Relaxed point defects in Au3SnP7 (P21/m)

Each is one defect in a periodic cell, named by the atoms that it adds and removes. Nearby atoms may have rearranged, and its site needn't be the most stable one. Unless it was free, the lattice is the bulk crystal's, which may come from another functional.

One interstitial Sn atom (Au18P42Sn7, charge -4), loosely relaxed in r2SCAN:
67
Lattice="8.4033 0 -6.1001 0 11.0597 0 10.5886 0 6.1173" pbc="T T T"
P 7.123 6.425 -5.099
P 9.733 0.957 -4.93
P 9.848 4.438 -4.824
P 6.119 8.276 -4.44
P 8.993 10.056 -4.366
P 9.145 6.448 -4.322
Au 8.151 2.728 -4.19
Au 6.509 8.305 -1.989
Au 12.732 8.402 -2.021
Au 15.249 9.977 -1.974
P 5.592 4.62 -1.92
Au 9.012 6.557 -1.905
Au 8.882 9.961 -1.943
P 5.612 1.005 -1.82
P 11.848 0.992 -1.715
P 14.753 2.588 -1.679
P 8.612 2.751 -1.742
P 11.974 4.575 -1.703
P 7.651 4.634 -1.187
P 5.012 6.58 -1.162
P 11.355 6.609 -1.223
P 4.934 10.078 -1.245
P 11.151 10.093 -1.164
P 7.658 0.902 -1.079
P 13.879 0.737 -1.006
P 14.015 4.548 -1.02
P 1.745 4.67 -0.88
Sn 17.11 2.852 -0.281
Sn 4.458 2.79 -0.243
Sn 14.707 8.012 -0.155
Sn 10.74 2.866 0.049
Sn 8.196 8.23 0.186
Sn 1.862 8.288 0.219
P 7.068 4.565 0.879
P 11.431 6.638 0.94
P 4.885 10.167 0.95
P 11.286 10.215 1.028
P 17.544 10.156 0.988
P 7.643 0.915 1.127
P 4.937 6.47 1.058
P 14.043 0.878 1.165
P 14.044 4.528 1.169
P 13.459 6.599 1.679
P 3.997 8.351 1.702
P 10.384 8.372 1.737
P 6.929 9.982 1.717
P 13.35 9.952 1.704
Au 16.381 4.592 1.804
P 6.982 6.517 1.815
Au 3.566 0.936 1.947
Au 16.357 1.094 1.859
Au 9.922 0.892 1.953
Au 5.893 2.476 2.047
Au 12.727 2.684 2.026
Au 3.742 4.528 2
Au 10.809 4.811 2.129
Sn 8.569 3.533 2.575
Au 13.359 6.86 4.096
Au 13.217 9.974 4.142
Au 7.234 6.01 4.154
Au 10.82 8.347 4.151
P 9.905 0.936 4.363
P 12.895 2.69 4.427
P 10.36 4.644 4.481
P 9.439 6.515 4.937
P 9.149 10.026 4.903
P 11.96 0.827 5.105

One interstitial Sn atom (Au18P42Sn7, charge +1, atomic moments summing to 0.5 μB), loosely relaxed in r2SCAN:
67
Lattice="8.4033 0 -6.1001 0 11.0597 0 10.5886 0 6.1173" pbc="T T T"
P 6.999 10.135 -5.055
P 7.002 6.451 -5.046
P 9.747 0.985 -4.942
P 9.768 4.523 -4.939
P 9.058 6.511 -4.32
P 6.09 8.282 -4.308
P 9.051 10.063 -4.334
Au 5.809 1.067 -4.21
Au 8.199 2.756 -4.223
Au 5.815 4.464 -4.215
Au 12.844 8.287 -1.979
P 12.052 0.884 -1.918
P 12.059 4.66 -1.909
Au 8.955 6.645 -1.907
Au 15.303 6.703 -1.928
Au 6.541 8.292 -1.905
Au 8.964 9.941 -1.912
Au 15.289 9.892 -1.942
P 5.647 0.96 -1.8
P 8.496 2.77 -1.82
P 14.929 2.773 -1.773
P 5.658 4.578 -1.807
P 2.293 2.771 -1.609
P 11.287 10.025 -1.255
P 4.929 6.561 -1.221
P 11.267 6.571 -1.226
P 4.939 10.033 -1.249
P 14.091 0.831 -1.107
P 7.704 4.68 -1.059
P 14.103 4.691 -1.114
P 7.689 0.845 -1.047
Sn 10.823 2.779 -0.768
Sn 17.108 2.784 -0.259
Sn 4.493 2.772 -0.224
Sn 1.832 8.287 0.228
Sn 14.527 8.274 0.22
Sn 8.18 8.284 0.258
P 4.875 10.146 0.94
P 11.313 10.138 0.936
P 4.887 6.449 0.968
P 11.295 6.464 0.962
P 14.146 0.872 1.066
P 14.146 4.641 1.061
P 7.587 0.963 1.159
P 7.614 4.554 1.15
P 3.992 8.288 1.699
P 10.4 8.299 1.724
P 6.912 10.047 1.738
P 13.343 10.05 1.733
Au 3.667 1.032 1.811
Au 3.683 4.5 1.824
P 6.927 6.523 1.756
P 13.326 6.525 1.752
Au 6.12 2.772 1.927
Au 9.736 0.445 1.982
Sn 10.924 2.756 1.985
Au 9.76 5.062 1.987
Au 13.527 2.76 2.262
Au 13.215 6.644 4.168
Au 10.799 8.301 4.157
Au 13.215 9.946 4.162
P 9.853 0.888 4.384
P 9.88 4.661 4.381
P 9.194 6.611 4.993
P 9.175 9.982 4.983
P 11.946 0.823 5.075
P 11.973 4.699 5.083

One interstitial Sn atom (Au18P42Sn7, charge +3, atomic moments summing to 0.7 μB), relaxed in r2SCAN:
67
Lattice="8.4033 0 -6.1001 0 11.0597 0 10.5886 0 6.1173" pbc="T T T"
P 7.017 6.37 -5.001
P 7.022 10.215 -5.018
P 9.77 1.023 -4.913
P 9.79 4.495 -4.937
P 6.136 8.285 -4.382
P 9.087 6.479 -4.311
P 9.094 10.099 -4.314
Au 8.201 2.768 -4.213
Au 6.469 8.291 -1.987
Au 8.999 6.533 -1.919
Au 2.646 6.623 -1.881
Au 12.902 8.303 -1.902
Au 2.656 9.974 -1.883
Au 9.026 10.085 -1.912
P 5.664 0.987 -1.781
P 11.97 0.995 -1.791
P 8.601 2.777 -1.797
P 14.931 2.765 -1.753
P 5.669 4.564 -1.795
P 11.974 4.55 -1.803
Au 15.224 6.339 -1.797
Au 15.238 10.244 -1.763
P 4.939 6.542 -1.187
P 11.302 6.543 -1.181
P 4.961 10.059 -1.21
P 11.328 10.064 -1.192
P 1.413 0.885 -1.01
P 7.717 0.908 -1.038
P 7.724 4.636 -1.044
P 13.991 4.551 -0.966
P 13.987 0.964 -0.943
Sn 4.469 2.782 -0.286
Sn 10.766 2.776 -0.276
Sn 17.128 2.777 -0.255
Sn 8.213 8.298 0.062
Sn 1.912 8.283 0.316
Sn 14.473 8.263 0.328
P 11.291 6.347 1.007
P 4.886 6.376 1.005
P 4.889 10.225 0.974
P 11.312 10.241 1.002
P 7.725 4.449 1.141
P 14.036 1.04 1.249
P 7.713 1.079 1.157
P 14.046 4.461 1.22
P 6.943 6.388 1.705
P 10.513 8.289 1.654
P 6.951 10.194 1.668
P 13.323 6.444 1.819
P 4.111 8.291 1.769
P 13.34 10.11 1.813
Au 3.673 1.145 1.891
Au 10.012 1.079 1.892
Au 16.355 1.14 1.918
Au 6.1 2.768 1.921
Au 12.418 2.764 1.931
Au 3.684 4.379 1.89
Au 10.019 4.418 1.893
Au 16.355 4.375 1.918
Sn 8.255 8.304 3.226
Au 10.914 8.291 4.228
P 9.965 1.027 4.317
P 9.96 4.521 4.305
P 12.875 2.767 4.357
P 9.25 6.439 5.032
P 9.291 10.157 5.014
P 12.004 4.642 5.084

One interstitial Sn atom (Au18P42Sn7, charge -1, atomic moments summing to 0.6 μB), loosely relaxed in r2SCAN:
67
Lattice="8.4033 0 -6.1001 0 11.0597 0 10.5886 0 6.1173" pbc="T T T"
P 7.024 6.439 -5.059
P 7.034 10.198 -5.106
P 9.805 0.979 -4.985
P 9.796 4.519 -4.925
P 9.092 10.05 -4.397
Au 8.104 2.662 -4.332
P 9.082 6.53 -4.344
P 6.15 8.321 -4.344
Au 5.812 4.435 -4.163
P 9.03 1.442 -2.257
Sn 9.343 3.913 -2.137
Au 9.051 9.675 -1.964
Au 8.999 6.812 -1.911
Au 15.334 6.806 -1.868
Au 6.461 8.325 -1.933
Au 12.893 8.34 -1.89
Au 15.307 10.03 -1.877
P 5.61 0.981 -1.77
P 11.968 1.051 -1.723
P 14.913 2.796 -1.718
P 5.6 4.649 -1.737
P 12.169 4.583 -1.731
P 4.84 6.614 -1.159
P 11.354 6.565 -1.183
P 4.873 10.077 -1.171
P 11.328 10.078 -1.203
P 7.579 0.61 -0.972
P 14.037 0.886 -0.993
P 14.215 4.745 -0.99
P 7.528 4.945 -0.868
Sn 17.071 2.796 -0.294
Sn 4.461 2.812 -0.231
Sn 10.916 2.822 -0.047
Sn 1.864 8.301 0.199
Sn 8.118 8.335 0.317
Sn 14.55 8.329 0.291
P 4.874 6.483 1.048
P 11.305 6.453 1.006
P 4.906 10.236 1.031
P 11.27 10.193 0.985
P 14.036 1.005 1.194
P 7.682 1.075 1.173
P 14.112 4.564 1.198
P 7.647 4.617 1.254
P 10.399 8.312 1.741
P 13.347 6.525 1.8
P 4.01 8.355 1.77
P 13.317 10.108 1.774
P 6.959 10.168 1.814
Au 9.983 0.992 1.909
Au 3.705 1.125 1.932
Au 16.314 1.053 1.911
Au 3.737 4.476 1.913
Au 9.964 4.703 1.932
P 6.909 6.589 1.867
Au 6.146 2.812 1.958
Au 12.608 2.809 2.016
Au 13.164 6.663 4.188
Au 10.771 8.325 4.154
Au 13.2 9.96 4.169
P 9.921 1.004 4.317
P 9.906 4.618 4.338
P 12.847 2.804 4.389
P 9.225 10.082 4.906
P 11.977 0.873 5.041
P 9.225 6.597 4.965
P 11.959 4.68 5.082

One interstitial Sn atom (Au18P42Sn7, charge -3, atomic moments summing to 0.6 μB), loosely relaxed in r2SCAN:
67
Lattice="8.4033 0 -6.1001 0 11.0597 0 10.5886 0 6.1173" pbc="T T T"
P 7.11 6.421 -5.087
P 9.729 0.959 -4.924
P 9.846 4.453 -4.831
P 6.114 8.272 -4.426
P 9.003 10.054 -4.358
P 9.139 6.459 -4.323
Au 8.164 2.732 -4.188
Au 6.505 8.309 -1.977
Au 12.737 8.394 -2.034
Au 15.257 9.985 -1.97
P 5.613 4.609 -1.911
Au 9.016 6.579 -1.91
Au 8.885 9.949 -1.936
P 5.621 1.005 -1.822
P 11.852 0.978 -1.724
P 14.754 2.588 -1.683
P 8.617 2.757 -1.749
P 11.983 4.571 -1.709
P 7.67 4.65 -1.189
P 5.011 6.571 -1.168
P 11.354 6.605 -1.226
P 4.932 10.082 -1.247
P 11.157 10.08 -1.164
P 7.668 0.898 -1.086
P 13.879 0.737 -1
P 14.021 4.549 -1.021
P 1.742 4.669 -0.89
Sn 4.448 2.783 -0.256
Sn 17.102 2.828 -0.267
Sn 14.695 8.025 -0.143
Sn 10.764 2.859 0.004
Sn 8.201 8.234 0.196
Sn 1.863 8.292 0.221
P 7.089 4.583 0.878
P 11.421 6.629 0.938
P 4.896 10.179 0.947
P 11.29 10.214 1.025
P 17.553 10.152 0.996
P 7.651 0.933 1.119
P 4.929 6.463 1.053
P 14.036 0.88 1.169
P 14.039 4.526 1.167
P 13.452 6.597 1.68
P 4.007 8.354 1.695
P 10.389 8.366 1.743
P 6.942 10.011 1.721
P 13.353 9.953 1.708
Au 16.369 4.554 1.811
P 6.97 6.523 1.818
Au 3.57 0.942 1.938
Au 9.929 0.902 1.946
Au 16.347 1.082 1.861
Au 5.896 2.485 2.027
Au 12.71 2.686 2.021
Au 3.736 4.511 1.991
Au 10.784 4.8 2.129
Sn 8.552 3.536 2.6
Au 13.36 6.865 4.095
Au 13.211 9.98 4.143
Au 7.225 6.024 4.16
Au 10.811 8.338 4.155
P 9.903 0.941 4.363
P 12.891 2.693 4.415
P 10.338 4.621 4.507
P 9.426 6.506 4.95
P 9.155 10.03 4.905
P 11.96 0.834 5.109

One interstitial P atom (Au18P43Sn6, charge +1), loosely relaxed in r2SCAN:
67
Lattice="8.4033 0 -6.1001 0 11.0597 0 10.5886 0 6.1173" pbc="T T T"
P 7.011 6.431 -5.07
P 9.798 1.005 -4.949
P 9.81 4.525 -4.916
P 9.061 10.078 -4.357
Au 8.171 2.754 -4.277
P 9.059 6.518 -4.31
P 6.13 8.314 -4.346
Au 5.795 4.434 -4.196
P 9.017 1.624 -2.172
P 9.134 3.754 -1.948
Au 15.321 6.736 -1.866
Au 8.982 6.816 -1.896
Au 6.454 8.301 -1.924
Au 12.884 8.334 -1.893
Au 8.989 9.722 -1.931
Au 15.295 9.996 -1.872
P 5.598 0.956 -1.793
P 5.657 4.6 -1.777
P 12.111 4.609 -1.756
P 11.974 1.042 -1.745
P 14.913 2.804 -1.734
P 4.893 6.564 -1.16
P 11.308 6.58 -1.17
P 4.865 10.052 -1.19
P 11.291 10.087 -1.2
P 7.573 0.608 -0.983
P 14.038 0.896 -0.999
P 14.146 4.729 -1.002
P 7.655 4.92 -0.955
Sn 4.488 2.797 -0.256
Sn 17.078 2.792 -0.289
Sn 10.96 2.881 -0.14
Sn 1.865 8.286 0.24
Sn 8.125 8.316 0.329
Sn 14.526 8.327 0.296
P 4.905 6.426 1.044
P 11.278 6.446 1.027
P 4.904 10.209 1.011
P 11.247 10.21 0.997
P 17.601 10.2 1.012
P 14.017 1.029 1.2
P 7.688 1.051 1.165
P 7.724 4.571 1.215
P 14.08 4.563 1.198
P 6.949 6.53 1.841
P 13.328 6.529 1.809
P 4.038 8.316 1.772
P 10.387 8.315 1.761
P 6.956 10.145 1.814
P 13.292 10.126 1.782
Au 3.709 1.116 1.909
Au 9.996 1.11 1.891
Au 16.326 1.102 1.892
Au 6.149 2.803 1.935
Au 3.728 4.433 1.916
Au 10.035 4.538 1.948
Au 12.547 2.813 2.014
Au 13.194 6.652 4.212
Au 10.788 8.32 4.184
Au 13.18 9.972 4.194
P 9.907 0.999 4.319
P 9.927 4.607 4.346
P 12.855 2.797 4.398
P 9.217 10.073 4.9
P 9.219 6.591 4.952
P 11.962 0.887 5.08
P 11.979 4.675 5.104

One interstitial P atom (Au18P43Sn6, charge +3), loosely relaxed in r2SCAN:
67
Lattice="8.4033 0 -6.1001 0 11.0597 0 10.5886 0 6.1173" pbc="T T T"
P 7.008 10.207 -5.073
P 7.01 6.374 -5.034
P 9.771 1.02 -4.927
P 9.789 4.492 -4.938
P 6.146 8.278 -4.372
P 9.074 6.475 -4.323
P 9.078 10.097 -4.345
Au 5.769 1.103 -4.184
Au 8.209 2.762 -4.189
Au 6.515 8.295 -1.954
Au 9.013 6.549 -1.923
Au 2.644 6.632 -1.877
Au 12.911 8.305 -1.857
Au 2.657 9.939 -1.876
Au 9.019 10.035 -1.933
P 5.673 0.969 -1.769
P 12.002 0.991 -1.805
P 8.607 2.775 -1.774
P 14.971 2.773 -1.76
P 5.675 4.571 -1.79
P 12.018 4.56 -1.819
Au 15.227 6.504 -1.819
Au 15.191 10.146 -1.783
P 11.32 6.545 -1.195
P 4.947 6.553 -1.179
P 4.975 10.045 -1.175
P 11.329 10.07 -1.202
P 7.731 0.887 -1.02
P 14.026 0.955 -0.961
P 14.05 4.605 -0.996
P 7.735 4.651 -1.039
Sn 4.465 2.776 -0.298
Sn 10.798 2.785 -0.28
Sn 17.15 2.771 -0.235
Sn 8.287 8.278 0.141
Sn 1.867 8.28 0.279
Sn 14.449 8.27 0.415
P 4.901 6.392 1.021
P 11.298 6.377 0.992
P 4.908 10.195 1.018
P 11.3 10.209 1.003
P 14.049 1.04 1.235
P 7.709 1.056 1.179
P 7.724 4.486 1.162
P 14.067 4.475 1.196
P 6.97 6.474 1.714
P 10.48 8.27 1.688
P 6.998 10.114 1.673
P 13.312 6.431 1.831
P 4.067 8.287 1.778
P 13.328 10.13 1.821
Au 3.674 1.144 1.879
Au 10.017 1.072 1.88
Au 6.112 2.776 1.904
Au 12.44 2.772 1.918
Au 3.69 4.385 1.875
Au 10.025 4.436 1.883
Au 16.362 4.385 1.922
P 7.975 8.369 3.347
Au 10.837 8.266 4.167
P 9.942 1.007 4.305
P 12.861 2.763 4.34
P 9.951 4.522 4.299
P 9.28 10.094 4.946
P 9.26 6.48 4.986
P 11.992 0.873 5.093
P 11.991 4.641 5.082

One interstitial P atom (Au18P43Sn6, charge -1), loosely relaxed in r2SCAN:
67
Lattice="8.4033 0 -6.1001 0 11.0597 0 10.5886 0 6.1173" pbc="T T T"
P 9.812 4.577 -5.058
P 7.018 6.443 -5.096
P 7.032 10.203 -5.055
P 9.729 1.096 -4.838
Au 8.039 2.924 -4.395
P 9.074 6.544 -4.373
P 6.144 8.305 -4.348
P 9.08 10.125 -4.306
Au 5.806 1.135 -4.186
P 8.901 3.812 -2.299
Au 15.287 6.613 -1.881
Au 8.964 6.876 -1.947
Au 6.448 8.329 -1.934
Au 12.879 8.267 -1.895
Au 9.023 9.791 -1.893
Au 15.346 9.88 -1.858
Au 2.639 10.049 -1.887
P 11.883 4.487 -1.766
P 5.576 4.668 -1.799
P 5.733 1.032 -1.746
P 12.145 0.97 -1.714
P 9.282 1.813 -1.727
P 14.884 2.804 -1.746
P 11.255 6.535 -1.201
P 4.947 10.127 -1.173
P 11.357 10.057 -1.182
P 7.599 4.938 -1.058
P 4.851 6.615 -1.148
P 14.177 0.836 -0.978
P 13.977 4.67 -1.04
P 7.697 0.651 -0.873
P 1.364 0.913 -0.938
Sn 17.052 2.821 -0.354
Sn 4.485 2.831 -0.251
Sn 10.925 2.639 -0.031
Sn 1.864 8.348 0.244
Sn 8.121 8.305 0.311
Sn 14.539 8.29 0.288
P 4.886 6.428 1.045
P 11.25 6.44 0.998
P 4.913 10.219 1.04
P 11.306 10.178 1.01
P 7.705 4.525 1.097
P 14.099 1.006 1.219
P 14.021 4.553 1.163
P 7.688 0.984 1.286
P 6.951 6.479 1.803
P 13.293 6.526 1.77
P 4.038 8.313 1.768
P 10.392 8.309 1.756
P 13.356 10.108 1.81
Au 3.691 1.132 1.924
Au 6.15 2.791 1.937
Au 3.687 4.429 1.898
Au 9.995 4.527 1.865
Au 16.29 4.544 1.867
P 6.948 10.081 1.852
Au 10.001 0.895 2.017
Au 12.585 2.771 2.031
Au 13.196 6.774 4.167
Au 10.791 8.325 4.181
P 9.942 4.6 4.266
P 9.918 0.966 4.38
P 12.849 2.786 4.399
P 9.199 6.561 4.912
P 12.005 4.724 4.98
P 9.25 10.045 4.969

One interstitial P atom (Au18P43Sn6, charge -3), loosely relaxed in r2SCAN:
67
Lattice="8.4033 0 -6.1001 0 11.0597 0 10.5886 0 6.1173" pbc="T T T"
P 7.011 6.447 -5.084
P 7.019 10.137 -5.055
P 9.734 1 -4.885
P 9.743 4.501 -4.917
P 9.042 6.494 -4.305
P 6.12 8.277 -4.32
P 9.056 10.062 -4.304
Au 5.845 1.052 -4.181
Au 5.823 4.505 -4.207
Au 8.159 2.766 -4.138
Au 8.931 6.608 -1.87
Au 15.277 6.716 -1.934
Au 6.527 8.295 -1.899
Au 12.811 8.274 -1.923
Au 15.292 9.876 -1.931
Au 8.958 9.988 -1.866
P 12.056 0.946 -1.788
P 5.64 0.952 -1.761
P 14.945 2.773 -1.763
P 5.595 4.59 -1.79
P 12.01 4.574 -1.808
P 8.592 2.794 -1.739
P 11.258 6.532 -1.183
P 4.889 6.566 -1.19
P 4.929 10.041 -1.183
P 11.299 10.054 -1.2
P 14.14 0.817 -1.054
P 14.102 4.698 -1.095
P 7.685 0.907 -1.024
P 7.641 4.648 -1.049
Sn 4.389 2.768 -0.255
Sn 17.127 2.789 -0.223
Sn 11.525 2.756 -0.025
Sn 1.798 8.272 0.232
Sn 14.525 8.274 0.239
Sn 8.174 8.298 0.287
P 9.422 2.715 0.995
P 11.257 6.418 1.016
P 4.823 6.465 1.006
P 4.848 10.125 1.018
P 11.339 10.169 0.986
P 14.193 0.914 1.144
P 14.168 4.614 1.108
P 7.618 0.985 1.207
P 7.546 4.591 1.172
P 6.852 6.564 1.741
P 3.907 8.301 1.728
P 10.436 8.322 1.734
P 13.32 6.499 1.754
P 6.878 10.041 1.768
P 13.394 10.075 1.759
Au 3.655 1.041 1.887
Au 6.017 2.765 1.916
Au 3.65 4.479 1.877
Au 9.846 4.894 1.996
Au 9.936 0.578 2.059
Au 13.076 2.771 2.174
Au 13.186 6.618 4.174
Au 10.788 8.297 4.156
Au 13.221 9.951 4.192
P 9.894 4.62 4.342
P 9.879 0.906 4.383
P 12.762 2.767 4.413
P 9.201 6.575 4.934
P 9.192 10.003 4.976
P 11.925 0.84 5.125
P 11.935 4.674 5.097

One interstitial P atom (Au18P43Sn6, charge +2, atomic moments summing to 0.6 μB), relaxed in r2SCAN:
67
Lattice="8.4033 0 -6.1001 0 11.0597 0 10.5886 0 6.1173" pbc="T T T"
P 7.025 10.207 -5.068
P 7.021 6.375 -5.041
P 9.78 1.017 -4.922
P 9.797 4.493 -4.93
P 6.16 8.285 -4.391
P 9.078 6.476 -4.322
P 9.087 10.094 -4.341
Au 8.212 2.759 -4.184
Au 6.52 8.288 -1.977
Au 2.639 6.622 -1.875
Au 9.001 6.596 -1.927
Au 12.878 8.304 -1.868
Au 2.646 9.936 -1.879
Au 9.015 10.012 -1.933
P 5.675 0.965 -1.771
P 11.987 0.999 -1.795
P 8.608 2.771 -1.766
P 14.961 2.774 -1.756
P 5.69 4.569 -1.791
P 12.01 4.556 -1.813
Au 15.213 6.483 -1.839
Au 15.169 10.176 -1.806
P 11.31 6.538 -1.19
P 4.953 6.552 -1.19
P 4.97 10.039 -1.194
P 11.321 10.074 -1.197
P 1.419 0.886 -1.02
P 7.732 0.878 -1.019
P 14.008 0.959 -0.961
P 14.042 4.602 -0.998
P 7.746 4.652 -1.038
Sn 4.486 2.775 -0.285
Sn 10.789 2.782 -0.266
Sn 17.15 2.768 -0.233
Sn 8.257 8.28 0.127
Sn 1.87 8.276 0.272
Sn 14.462 8.272 0.387
P 4.911 6.396 1.008
P 11.298 6.38 1
P 4.914 10.184 1.002
P 11.294 10.205 1.009
P 7.699 1.036 1.181
P 14.038 1.034 1.238
P 7.728 4.497 1.166
P 14.063 4.484 1.197
P 6.981 6.498 1.705
P 10.46 8.269 1.689
P 6.997 10.085 1.68
P 13.314 6.444 1.833
P 4.071 8.282 1.764
P 13.323 10.12 1.823
Au 3.684 1.132 1.886
Au 10.009 1.077 1.888
Au 16.352 1.102 1.931
Au 6.124 2.774 1.913
Au 12.443 2.775 1.924
Au 3.699 4.396 1.88
Au 10.029 4.43 1.893
Au 16.362 4.387 1.92
P 7.986 8.375 3.36
Au 10.818 8.277 4.176
P 9.963 1.025 4.314
P 9.962 4.51 4.316
P 12.888 2.764 4.35
P 9.265 10.122 4.947
P 9.256 6.463 4.982
P 11.999 4.633 5.092

Au in place of one Sn atom (Au19P42Sn5, charge -1), relaxed in r2SCAN:
66
Lattice="8.4033 0 -6.1001 0 11.0597 0 10.5886 0 6.1173" pbc="T T T"
P 7.002 6.402 -5.084
P 7.02 10.184 -5.092
P 9.761 1.016 -4.918
P 9.786 4.497 -4.931
P 6.137 8.287 -4.35
P 9.058 6.483 -4.315
P 9.068 10.089 -4.321
Au 8.185 2.762 -4.153
Au 8.967 6.61 -1.886
Au 15.294 6.61 -1.891
Au 6.547 8.292 -1.913
Au 12.851 8.28 -1.908
Au 2.643 9.969 -1.909
Au 8.973 9.968 -1.882
Au 15.318 9.992 -1.885
P 5.658 0.973 -1.752
P 5.668 4.573 -1.769
P 11.973 1.01 -1.745
P 8.637 2.773 -1.733
P 14.943 2.77 -1.726
P 11.97 4.501 -1.735
P 11.283 6.518 -1.175
P 4.941 6.553 -1.169
P 4.957 10.043 -1.181
P 11.302 10.065 -1.2
P 7.714 0.903 -1.02
P 14.057 0.868 -1.01
P 7.726 4.63 -1.03
P 14.062 4.648 -1.005
Au 10.794 2.755 -0.482
Sn 17.158 2.783 -0.253
Sn 4.447 2.772 -0.241
Sn 1.854 8.279 0.249
Sn 8.208 8.287 0.273
Sn 14.521 8.281 0.257
P 4.933 6.398 1.035
P 11.25 6.376 1.011
P 4.932 10.177 1.02
P 11.255 10.205 0.998
P 7.727 1.016 1.195
P 14.043 1.031 1.184
P 7.743 4.513 1.18
P 14.061 4.477 1.182
P 10.43 8.289 1.734
Au 10.073 1.265 1.832
Au 12.405 2.768 1.826
Au 10.073 4.293 1.829
P 6.986 6.485 1.789
P 13.308 6.463 1.783
P 4.063 8.279 1.754
P 7.002 10.103 1.784
P 13.309 10.114 1.772
Au 3.672 1.099 1.93
Au 16.356 1.106 1.911
Au 6.13 2.764 1.933
Au 3.691 4.407 1.94
Au 16.367 4.419 1.913
Au 13.224 6.632 4.2
Au 10.794 8.291 4.171
P 9.913 0.978 4.299
P 12.872 2.772 4.336
P 9.938 4.566 4.288
P 9.212 6.541 4.929
P 9.236 10.058 4.922
P 11.965 0.886 5.083
P 11.987 4.644 5.073

Au in place of one Sn atom (Au19P42Sn5, charge -3), relaxed in r2SCAN:
66
Lattice="8.4033 0 -6.1001 0 11.0597 0 10.5886 0 6.1173" pbc="T T T"
P 7.018 6.407 -5.074
P 7.032 10.181 -5.098
P 9.779 1.013 -4.902
P 9.8 4.499 -4.928
P 6.149 8.285 -4.357
P 9.074 6.486 -4.315
P 9.084 10.084 -4.326
Au 8.192 2.769 -4.129
Au 8.974 6.611 -1.884
Au 15.313 6.647 -1.896
Au 6.556 8.294 -1.92
Au 12.872 8.29 -1.916
Au 2.653 9.976 -1.92
Au 8.999 9.982 -1.883
Au 15.322 9.963 -1.895
P 5.654 0.979 -1.764
P 5.649 4.565 -1.776
P 11.982 1.026 -1.72
P 8.636 2.777 -1.704
P 14.941 2.77 -1.728
P 11.986 4.51 -1.738
P 11.305 6.521 -1.186
P 4.937 6.551 -1.175
P 4.969 10.05 -1.193
P 11.334 10.07 -1.2
P 7.701 0.902 -1.008
P 14.054 0.865 -1.019
P 7.699 4.63 -1.028
P 14.063 4.661 -1.04
Au 10.758 2.769 -0.49
Sn 4.423 2.774 -0.225
Sn 17.15 2.778 -0.234
Sn 1.865 8.281 0.232
Sn 8.22 8.285 0.264
Sn 14.515 8.276 0.259
P 4.929 6.42 1.029
P 11.241 6.364 1.016
P 4.947 10.175 1.01
P 11.262 10.214 1.005
P 7.702 1.006 1.196
P 14.033 1.016 1.184
P 7.711 4.517 1.171
P 14.045 4.49 1.158
P 4.06 8.289 1.747
P 10.441 8.287 1.724
Au 12.386 2.768 1.848
P 6.981 6.493 1.78
P 13.307 6.468 1.769
P 6.995 10.087 1.772
P 13.329 10.096 1.762
Au 3.689 1.064 1.947
Au 16.34 1.097 1.917
Au 10.03 1.168 1.865
Au 6.121 2.765 1.925
Au 10.022 4.33 1.856
Au 3.708 4.44 1.941
Au 16.342 4.433 1.916
Au 13.22 6.615 4.194
Au 10.794 8.29 4.162
P 9.928 0.976 4.314
P 12.863 2.767 4.321
P 9.936 4.561 4.297
P 9.224 6.537 4.938
P 9.241 10.059 4.917
P 11.969 0.89 5.104
P 11.979 4.63 5.081

Au in place of one Sn atom (Au19P42Sn5, charge -2, atomic moments summing to 0.7 μB), relaxed in r2SCAN:
66
Lattice="8.4033 0 -6.1001 0 11.0597 0 10.5886 0 6.1173" pbc="T T T"
P 7.01 6.403 -5.08
P 7.024 10.183 -5.095
P 9.769 1.015 -4.911
P 9.793 4.497 -4.929
P 6.143 8.285 -4.355
P 9.066 6.483 -4.315
P 9.074 10.087 -4.325
Au 8.189 2.765 -4.14
Au 8.97 6.612 -1.886
Au 15.302 6.627 -1.894
Au 6.549 8.293 -1.919
Au 12.857 8.285 -1.912
Au 2.649 9.973 -1.914
Au 8.983 9.976 -1.885
Au 15.319 9.974 -1.892
P 5.656 0.975 -1.757
P 5.659 4.568 -1.772
P 11.979 1.02 -1.734
P 8.637 2.776 -1.718
P 14.942 2.769 -1.726
P 11.976 4.5 -1.735
P 11.292 6.515 -1.18
P 4.94 6.552 -1.172
P 4.964 10.046 -1.187
P 11.315 10.07 -1.2
P 7.709 0.904 -1.014
P 14.056 0.865 -1.015
P 7.713 4.631 -1.029
P 14.061 4.651 -1.021
Au 10.781 2.76 -0.476
Sn 4.439 2.773 -0.234
Sn 17.155 2.78 -0.243
Sn 1.858 8.281 0.24
Sn 8.212 8.286 0.266
Sn 14.518 8.28 0.257
P 4.93 6.408 1.033
P 11.246 6.371 1.014
P 4.94 10.176 1.016
P 11.258 10.211 1.001
P 7.715 1.009 1.196
P 14.04 1.024 1.184
P 7.726 4.517 1.175
P 14.054 4.483 1.172
P 4.061 8.283 1.749
P 10.435 8.288 1.728
Au 10.054 1.233 1.849
Au 12.401 2.769 1.838
Au 10.048 4.31 1.843
P 6.984 6.49 1.784
P 13.307 6.465 1.777
P 6.999 10.093 1.777
P 13.317 10.108 1.768
Au 3.681 1.087 1.937
Au 16.348 1.103 1.916
Au 6.129 2.765 1.93
Au 3.699 4.418 1.941
Au 16.355 4.424 1.915
Au 13.223 6.625 4.197
Au 10.793 8.29 4.165
P 9.92 0.978 4.305
P 12.869 2.77 4.331
P 9.939 4.563 4.293
P 9.217 6.538 4.932
P 9.238 10.058 4.918
P 11.967 0.888 5.092
P 11.985 4.638 5.077
